Relaxed structures: P-3m1 La2O2Se(01-11) on P4mm BaTiO3(100)

2 cells of La2O2Se(01-11) on 4 of BaTiO3(100), with [2-1-10] along [001]; the film is strained by −0.3% and −0.9% in the plane and +0.6% along its normal. The learned potential PET-MAD placed the film on the substrate, for up to three pairs of terminations. DFT then relaxed up to 6 Å on each side of the interface, with the rest of the substrate held and the rest of the film rigid, and the same atoms of each slab alone.

The interface (20 Ba, 24 La, 84 O, 12 Se and 20 Ti atoms), relaxed in r2SCAN+rVV10:
160
Lattice="0 4.0379 0 -15.9046 0 0 0 0 50.4" pbc="T T F"
Ba -15.895 0.02 6.804
Ba -11.919 0.02 6.804
Ba -7.943 0.02 6.804
Ba -3.966 0.02 6.804
O -13.924 1.968 6.759
O -9.947 1.968 6.759
O -5.971 1.968 6.759
O -1.995 1.968 6.759
O -11.937 1.98 8.67
O -7.961 1.98 8.67
O -3.985 1.98 8.67
O -0.009 1.98 8.67
Ti -13.901 2.074 8.652
Ti -9.925 2.074 8.652
Ti -5.949 2.074 8.652
Ti -1.972 2.074 8.652
O -13.919 3.969 8.662
O -9.942 3.969 8.662
O -5.966 3.969 8.662
O -1.99 3.969 8.662
Ba -15.901 0.014 10.709
Ba -11.925 0.014 10.709
Ba -7.949 0.014 10.709
Ba -3.973 0.014 10.709
O -13.919 1.972 10.699
O -9.943 1.972 10.699
O -5.966 1.972 10.699
O -1.99 1.972 10.699
O -11.928 1.974 12.67
O -7.952 1.974 12.67
O -3.976 1.974 12.67
O 0 1.974 12.67
Ti -13.917 2.087 12.67
Ti -9.94 2.087 12.67
Ti -5.964 2.087 12.67
Ti -1.988 2.087 12.67
O -13.917 3.953 12.67
O -9.94 3.953 12.67
O -5.964 3.953 12.67
O -1.988 3.953 12.67
Ba -11.928 0.013 14.658
Ba -7.952 0.013 14.658
Ba -3.976 0.013 14.658
Ba 0 0.013 14.658
O -13.917 1.974 14.658
O -9.94 1.974 14.658
O -5.964 1.974 14.658
O -1.988 1.974 14.658
O -11.928 1.974 16.646
O -7.952 1.974 16.646
O -3.976 1.974 16.646
O 0 1.974 16.646
Ti -13.917 2.087 16.646
Ti -9.94 2.087 16.646
Ti -5.964 2.087 16.646
Ti -1.988 2.087 16.646
O -13.917 3.953 16.646
O -9.94 3.953 16.646
O -5.964 3.953 16.646
O -1.988 3.953 16.646
Ba -11.928 0.013 18.634
Ba -7.952 0.013 18.634
Ba -3.976 0.013 18.634
Ba 0 0.013 18.634
O -13.917 1.974 18.634
O -9.94 1.974 18.634
O -5.964 1.974 18.634
O -1.988 1.974 18.634
O -4.009 1.942 20.639
O -11.966 1.996 20.633
O -7.983 1.958 20.606
O -0.03 1.975 20.62
Ti -13.876 2.139 20.617
Ti -9.891 2.109 20.614
Ti -5.925 2.063 20.613
Ti -1.932 2.084 20.615
O -5.978 3.902 20.618
O -1.998 3.923 20.628
O -13.937 3.986 20.607
O -9.95 3.956 20.613
Ba -11.942 0.089 22.632
O -6.017 1.84 22.603
O -1.943 1.905 22.609
O -9.887 2.007 22.591
O -13.952 2.13 22.61
Ba -7.964 4.016 22.629
Ba -3.996 3.976 22.628
Ba -0.002 0.031 22.674
O -3.925 1.92 24.531
Ti -2.106 2.035 24.53
Ti -10.019 2.219 24.527
O -1.998 3.833 24.544
O -9.914 4.005 24.473
O -13.856 0.271 24.604
Ti -6.063 1.899 24.566
O -11.834 2.024 24.562
Ti -13.99 2.092 24.574
O -5.934 3.703 24.603
O -7.931 1.824 24.824
O -15.841 2.119 24.813
O -5.684 1.42 26.424
O -13.62 2.573 26.434
La -12.501 0.617 26.972
La -4.563 3.379 26.971
Se -2.235 1.258 27.187
Se -10.179 2.744 27.238
La -7.827 1.038 27.301
La -15.771 2.951 27.293
O -14.697 0.783 28.111
O -6.742 3.209 28.115
O -12.066 0.864 29.383
O -4.111 3.129 29.373
La -3.038 1.076 30.192
La -10.993 2.92 30.202
Se -8.619 0.985 30.326
Se -0.671 3.009 30.315
La -14.212 0.919 30.462
La -6.258 3.071 30.465
O -5.168 1.055 31.262
O -13.126 2.933 31.266
O -2.556 0.993 32.58
O -10.508 3.012 32.58
La -9.422 0.996 33.364
La -1.469 3.015 33.364
Se -15.009 0.987 33.508
Se -7.057 3.006 33.508
La -4.69 0.974 33.655
La -12.642 2.993 33.655
O -11.557 0.978 34.442
O -3.605 2.997 34.442
O -8.952 0.993 35.764
O -1 3.012 35.764
La -15.818 0.996 36.549
La -7.865 3.015 36.549
Se -5.5 0.987 36.692
Se -13.453 3.006 36.692
La -11.086 0.974 36.84
La -3.134 2.993 36.84
O -2.049 0.978 37.627
O -10.001 2.997 37.627
O -15.348 0.993 38.949
O -7.396 3.012 38.949
La -6.314 0.99 39.678
La -14.266 3.009 39.678
Se -11.884 0.988 39.84
Se -3.931 3.007 39.84
La -1.582 0.988 40.042
La -9.534 3.007 40.042
O -8.451 0.989 40.807
O -0.499 3.007 40.807
O -5.791 0.987 41.984
O -13.743 3.006 41.984
La -12.716 0.987 42.762
La -4.764 3.006 42.762
La -7.925 0.987 43.153
Se -2.427 0.989 43.192
La -15.878 3.006 43.153
Se -10.379 3.008 43.192
O -14.808 0.987 43.699
O -6.855 3.006 43.699

The strained slab of P-3m1 La2O2Se(01-11) alone (24 La, 24 O and 12 Se atoms), relaxed in r2SCAN+rVV10:
60
Lattice="0 4.0379 0 -15.9046 0 0 0 0 30.24" pbc="T T F"
O -5.751 0.984 6.497
O -13.703 3.003 6.497
La -12.633 0.984 7.042
Se -2.233 0.984 7.014
Se -10.185 3.003 7.014
La -4.681 3.003 7.042
La -7.85 0.984 7.429
La -15.802 3.003 7.429
O -14.769 0.984 8.21
O -6.817 3.003 8.209
O -12.092 0.984 9.396
O -4.14 3.003 9.395
La -3.057 0.985 10.157
La -11.009 3.004 10.157
Se -8.652 0.984 10.367
Se -0.7 3.003 10.367
La -14.235 0.983 10.526
La -6.282 3.002 10.526
O -5.187 0.982 11.277
O -13.139 3.001 11.277
O -2.589 0.991 12.595
O -10.542 3.01 12.595
La -9.455 0.994 13.379
La -1.503 3.013 13.379
Se -15.042 0.985 13.523
Se -7.09 3.004 13.523
La -4.723 0.971 13.67
La -12.676 2.99 13.67
O -11.591 0.976 14.457
O -3.638 2.994 14.457
O -8.985 0.991 15.779
O -1.033 3.01 15.779
La -15.851 0.994 16.563
La -7.899 3.013 16.563
Se -5.534 0.985 16.707
Se -13.486 3.004 16.707
La -11.119 0.971 16.854
La -3.167 2.99 16.854
O -2.082 0.976 17.641
O -10.034 2.994 17.641
O -15.381 0.991 18.964
O -7.429 3.01 18.964
La -6.347 0.987 19.692
La -14.3 3.006 19.692
Se -11.917 0.986 19.855
Se -3.965 3.005 19.855
La -1.615 0.986 20.057
La -9.568 3.005 20.057
O -8.485 0.986 20.821
O -0.532 3.005 20.821
O -5.824 0.984 21.999
O -13.776 3.003 21.999
La -12.749 0.984 22.777
La -4.797 3.003 22.777
La -7.959 0.985 23.168
Se -2.46 0.986 23.207
Se -10.412 3.005 23.207
La -0.006 3.003 23.168
O -14.841 0.984 23.714
O -6.889 3.003 23.714

The interface (20 Ba, 24 La, 84 O, 12 Se and 20 Ti atoms), relaxed in r2SCAN+rVV10:
160
Lattice="0 4.0379 0 -15.9046 0 0 0 0 51.2" pbc="T T F"
O -15.808 1.929 6.795
O -11.832 1.929 6.795
O -7.856 1.929 6.795
O -3.88 1.929 6.795
O -13.87 3.887 6.817
O -9.893 3.887 6.817
O -5.917 3.887 6.817
O -1.941 3.887 6.817
Ti -13.992 2.096 6.928
Ti -10.016 2.096 6.928
Ti -6.04 2.096 6.928
Ti -2.064 2.096 6.928
Ba -11.947 0.009 8.728
Ba -7.971 0.009 8.728
Ba -3.995 0.009 8.728
Ba -0.019 0.009 8.728
O -13.894 1.966 8.808
O -9.918 1.966 8.808
O -5.942 1.966 8.808
O -1.965 1.966 8.808
O -15.856 1.962 10.795
O -11.88 1.962 10.795
O -7.904 1.962 10.795
O -3.928 1.962 10.795
Ti -13.986 2.101 10.813
Ti -10.009 2.101 10.813
Ti -6.033 2.101 10.813
Ti -2.057 2.101 10.813
O -13.897 3.935 10.798
O -9.921 3.935 10.798
O -5.945 3.935 10.798
O -1.969 3.935 10.798
Ba -11.928 0.013 12.781
Ba -7.952 0.013 12.781
Ba -3.976 0.013 12.781
Ba 0 0.013 12.781
O -13.917 1.974 12.781
O -9.94 1.974 12.781
O -5.964 1.974 12.781
O -1.988 1.974 12.781
O -11.928 1.974 14.769
O -7.952 1.974 14.769
O -3.976 1.974 14.769
O 0 1.974 14.769
Ti -13.917 2.087 14.769
Ti -9.94 2.087 14.769
Ti -5.964 2.087 14.769
Ti -1.988 2.087 14.769
O -13.917 3.953 14.769
O -9.94 3.953 14.769
O -5.964 3.953 14.769
O -1.988 3.953 14.769
Ba -11.928 0.013 16.757
Ba -7.952 0.013 16.757
Ba -3.976 0.013 16.757
Ba 0 0.013 16.757
O -13.917 1.974 16.757
O -9.94 1.974 16.757
O -5.964 1.974 16.757
O -1.988 1.974 16.757
O -11.928 1.974 18.745
O -7.952 1.974 18.745
O -3.976 1.974 18.745
O 0 1.974 18.745
Ti -13.917 2.087 18.745
Ti -9.94 2.087 18.745
Ti -5.964 2.087 18.745
Ti -1.988 2.087 18.745
O -13.917 3.953 18.745
O -9.94 3.953 18.745
O -5.964 3.953 18.745
O -1.988 3.953 18.745
Ba -11.932 0.024 20.71
Ba -7.955 0.001 20.707
Ba -0.001 0.022 20.705
O -5.962 1.946 20.728
O -13.912 2.006 20.732
O -9.948 1.979 20.724
O -1.992 1.969 20.723
Ba -3.98 4.037 20.709
O -15.896 2.002 22.717
O -11.937 2.003 22.749
O -7.956 1.969 22.717
O -3.979 1.961 22.743
O -5.961 3.913 22.747
O -13.912 4.023 22.742
O -9.955 3.978 22.731
O -2.002 3.957 22.729
Ti -5.968 2.024 22.765
Ti -13.921 2.129 22.765
Ti -9.954 2.074 22.759
Ti -2.001 2.077 22.757
Ba -11.93 0.068 24.618
Ba -0.008 0.089 24.557
Ba -7.968 3.963 24.558
Ba -3.974 3.995 24.616
O -5.985 1.842 24.693
O -1.975 1.948 24.672
O -9.925 2.011 24.68
O -13.939 2.124 24.72
O -15.496 0.8 27.169
O -7.543 3.131 27.166
La -6.452 1.135 27.678
La -14.401 2.793 27.654
Se -11.995 0.892 27.805
Se -4.045 3.038 27.796
La -1.698 0.949 28.085
La -9.65 2.981 28.074
O -8.621 1.034 28.844
O -0.67 2.896 28.844
O -5.949 1.005 30.066
O -13.9 2.925 30.064
La -12.824 0.923 30.849
La -4.87 3.011 30.852
Se -2.504 0.956 31.028
Se -10.454 2.977 31.025
La -8.089 0.98 31.18
La -0.131 2.95 31.177
O -14.953 0.927 31.952
O -7 3 31.952
O -12.342 0.964 33.268
O -4.389 2.982 33.268
La -3.303 0.967 34.052
La -11.255 2.986 34.052
Se -8.89 0.958 34.196
Se -0.938 2.977 34.196
La -14.476 0.944 34.343
La -6.523 2.963 34.343
O -5.438 0.948 35.13
O -13.391 2.967 35.13
O -2.833 0.964 36.453
O -10.785 2.982 36.453
La -9.699 0.967 37.237
La -1.746 2.986 37.237
Se -15.286 0.958 37.38
Se -7.334 2.977 37.38
La -4.967 0.944 37.528
La -12.919 2.963 37.528
O -11.834 0.948 38.315
O -3.882 2.967 38.315
O -9.229 0.964 39.637
O -1.277 2.982 39.637
La -0.195 0.96 40.366
La -8.147 2.979 40.366
Se -5.765 0.959 40.529
Se -13.717 2.978 40.529
La -11.368 0.959 40.73
La -3.416 2.978 40.73
O -2.333 0.959 41.495
O -10.285 2.978 41.495
O -15.576 0.957 42.673
O -7.624 2.976 42.673
La -6.597 0.957 43.45
La -14.549 2.976 43.45
La -1.806 0.957 43.841
La -9.759 2.976 43.841
Se -12.212 0.959 43.88
Se -4.26 2.978 43.88
O -8.689 0.957 44.387
O -0.736 2.976 44.387
